Relaxed crystal structures

K3Ti3Bi5Te (P-6m2), relaxed in r2SCAN+rVV10:
{"group": "P-6m2", "cell": {"a": 5.745, "c": 13.219}, "sites": [["K", "2g", 0, 0, 0.165], ["K", "1c", "1/3", "2/3", 0], ["Te", "1e", "2/3", "1/3", 0], ["Ti", "3k", 0.5003, 0.4997, 0.5], ["Bi", "1b", 0, 0, 0.5], ["Bi", "2h", "1/3", "2/3", 0.3133], ["Bi", "2i", "2/3", "1/3", 0.3138]]}
